Relaxed surfaces of RbSrCl3 (Pnma)

Miller indices refer to the conventional cell with roughly a = 7.9 Å, b = 11.0 Å, c = 7.6 Å. A slab's termination, or an adsorbate's site, needn't be the most stable one. Unless it was free, the lattice is the bulk crystal's, which may come from another functional.

A (010) slab (12 Cl, 4 Rb and 4 Sr atoms), relaxed in r2SCAN with the first 10 atoms held:
20
Lattice="7.629 0 0 0 8.009 0 0 0 24.7349" pbc="T T F"
Rb 7.455 0.543 11.298
Cl 0.803 3.721 11.298
Rb 3.988 4.547 11.298
Cl 3.012 7.725 11.298
Cl 5.319 2.39 13.437
Cl 6.125 6.394 13.437
Sr 3.815 0 14.041
Sr 0 4.004 14.041
Cl 1.504 1.615 14.645
Cl 2.31 5.619 14.645
Cl 1.426 1.605 8.031
Cl 2.389 5.61 8.031
Sr 3.722 0.053 8.607
Sr 0.093 4.057 8.607
Cl 5.419 2.34 9.133
Cl 6.024 6.344 9.133
Rb 3.889 3.434 16.485
Rb 7.555 7.439 16.485
Cl 4.475 0.27 16.776
Cl 6.969 4.274 16.776

A (001) slab (24 Cl, 8 Rb and 8 Sr atoms), relaxed in r2SCAN:
40
Lattice="8.009 0 0 0 10.9747 0 0 0 30.352" pbc="T T F"
Cl 5.322 5.567 8.258
Cl 5.322 10.895 8.258
Cl 0.407 2.744 8.596
Rb 3.842 2.744 9.048
Rb 3.775 8.231 9.288
Sr 7.799 0.093 9.505
Sr 7.799 5.394 9.505
Cl 0.38 8.231 9.588
Cl 2.328 0.425 10.934
Cl 2.328 5.063 10.934
Cl 6.574 0.454 12.001
Cl 6.574 5.033 12.001
Cl 4.368 8.231 12.449
Rb 0.601 2.744 13.174
Sr 4.012 5.504 13.258
Rb 7.571 8.231 13.311
Sr 4.012 10.958 13.258
Cl 3.772 2.744 14.004
Cl 1.624 6.095 14.764
Cl 1.624 10.367 14.764
Cl 5.628 6.095 15.589
Cl 5.628 10.367 15.589
Cl 7.776 2.744 16.348
Rb 3.566 8.231 17.041
Sr 0.008 5.504 17.094
Sr 0.008 10.958 17.094
Rb 4.605 2.744 17.178
Cl 0.364 8.231 17.904
Cl 2.57 0.454 18.351
Cl 2.57 5.033 18.351
Cl 6.332 0.425 19.418
Cl 6.332 5.063 19.418
Sr 3.795 0.093 20.847
Sr 3.795 5.394 20.847
Cl 4.384 8.231 20.764
Rb 7.78 8.231 21.064
Rb 7.846 2.744 21.304
Cl 4.411 2.744 21.756
Cl 1.317 5.567 22.094
Cl 1.317 10.895 22.094

A (010) slab (12 Cl, 4 Rb and 4 Sr atoms), relaxed in r2SCAN:
20
Lattice="7.629 0 0 0 8.009 0 0 0 26.8747" pbc="T T F"
Cl 3.104 7.779 7.791
Rb 0.08 0.427 8.157
Cl 5.648 2.263 9.916
Cl 6.372 6.424 10.219
Sr 3.907 7.94 10.431
Sr 7.622 3.999 10.973
Cl 1.646 1.673 11.11
Cl 2.29 5.682 11.429
Cl 4.648 0.332 13.257
Rb 0.204 7.537 13.32
Rb 3.61 3.532 13.555
Cl 6.796 4.336 13.618
Cl 1.524 1.677 15.446
Cl 2.168 5.677 15.765
Sr 3.822 8.004 15.902
Sr 7.536 3.935 16.443
Cl 5.072 2.419 16.655
Cl 5.795 6.268 16.959
Rb 3.734 4.432 18.718
Cl 0.711 3.775 19.084

A (101) slab (24 Cl, 8 Rb and 8 Sr atoms), relaxed in r2SCAN with the first 20 atoms held:
40
Lattice="10.9747 0 0 0 11.061 0 0 0 25.463" pbc="T T F"
Rb 8.231 5.266 10.989
Rb 8.231 11.037 11.24
Cl 6.091 2.787 11.514
Cl 10.371 2.787 11.514
Cl 0.604 7.2 11.464
Cl 4.883 7.2 11.464
Rb 2.744 10.011 11.737
Rb 2.744 4.72 11.989
Cl 2.744 1.745 13.474
Cl 6.091 10.392 13.692
Cl 10.371 10.392 13.692
Cl 8.231 6.865 13.865
Sr 0 2.094 14.251
Sr 5.487 2.094 14.251
Sr 0 7.624 14.251
Sr 5.487 7.624 14.251
Cl 2.744 8.383 14.637
Cl 0.604 4.856 14.81
Cl 4.883 4.856 14.81
Cl 8.231 2.442 15.028
Cl 2.744 7.836 7.834
Cl 8.231 1.669 8.258
Cl 6.072 5.114 8.3
Cl 10.391 5.114 8.3
Sr 5.518 2.369 8.799
Sr 10.944 2.369 8.799
Sr 0.076 7.839 8.77
Sr 5.412 7.839 8.77
Cl 2.744 2.899 9.098
Cl 8.231 8.231 9.295
Cl 0.339 10.636 9.421
Cl 5.149 10.636 9.421
Rb 8.231 10.418 16.434
Rb 8.231 5.432 16.695
Cl 0.56 1.506 16.997
Cl 4.927 1.506 16.997
Rb 2.744 3.886 17.032
Cl 6.029 7.986 17.013
Cl 10.433 7.986 17.013
Rb 2.744 10.189 17.202

A (100) slab (24 Cl, 8 Rb and 8 Sr atoms), relaxed in r2SCAN:
40
Lattice="7.629 0 0 0 10.9747 0 0 0 31.143" pbc="T T F"
Cl 6.392 5.657 8.358
Cl 6.392 10.805 8.358
Cl 3.019 8.231 9.034
Rb 7.427 2.744 9.385
Cl 4.08 2.744 9.584
Sr 3.936 5.613 9.618
Sr 3.936 10.849 9.618
Rb 7.521 8.231 9.972
Cl 1.544 0.499 11.163
Cl 1.544 4.988 11.163
Cl 5.23 6.052 12.099
Cl 5.23 10.41 12.099
Rb 3.597 2.744 12.941
Cl 0.838 8.231 13.241
Sr 0.03 5.515 13.556
Sr 0.03 10.947 13.556
Cl 6.871 2.744 13.668
Rb 3.966 8.231 14.233
Cl 2.343 0.593 15.17
Cl 2.343 4.894 15.17
Cl 6.157 6.08 15.973
Cl 6.157 10.382 15.973
Rb 0.152 2.744 16.91
Cl 3.057 8.231 17.475
Sr 3.844 0.028 17.587
Sr 3.844 5.459 17.587
Cl 4.652 2.744 17.902
Rb 7.411 8.231 18.202
Cl 1.416 0.565 19.044
Cl 1.416 4.922 19.044
Cl 5.359 5.986 19.98
Cl 5.359 10.476 19.98
Rb 3.707 2.744 21.171
Sr 0.121 0.126 21.525
Sr 0.121 5.361 21.525
Cl 0.266 8.231 21.559
Rb 3.612 8.231 21.758
Cl 6.834 2.744 22.109
Cl 2.577 0.169 22.785
Cl 2.577 5.318 22.785
